Relaxed structures from a DFT study of gaseous VOBr2; name: dibromooxovanadium

They can include metastable forms and fragments. An ion may have rearranged or come apart. Learned potentials proposed many of the starting structures.

The neutral form of VOBr2 (2 Br, 1 O and 1 V atoms, doublet), relaxed in ωB97X-D3(BJ):
4
pbc="F F F"
V -0.034 0.057 -0.133
O -0.392 0.65 -1.509
Br -1.681 0.043 1.483
Br 2.107 -0.75 0.16

The cation of VOBr2 (2 Br, 1 O and 1 V atoms, charge +1, singlet), relaxed in ωB97X-D3(BJ):
4
pbc="F F F"
V -0.188 -0.35 -0.317
O -0.312 0.749 -1.352
Br -1.436 0.164 1.428
Br 1.935 -0.563 0.242

The anion of VOBr2 (2 Br, 1 O and 1 V atoms, charge -1, triplet), relaxed in ωB97X-D3(BJ):
4
pbc="F F F"
V -0.058 0.062 -0.208
O -0.472 0.485 -1.682
Br -1.707 0.13 1.613
Br 2.236 -0.677 0.277
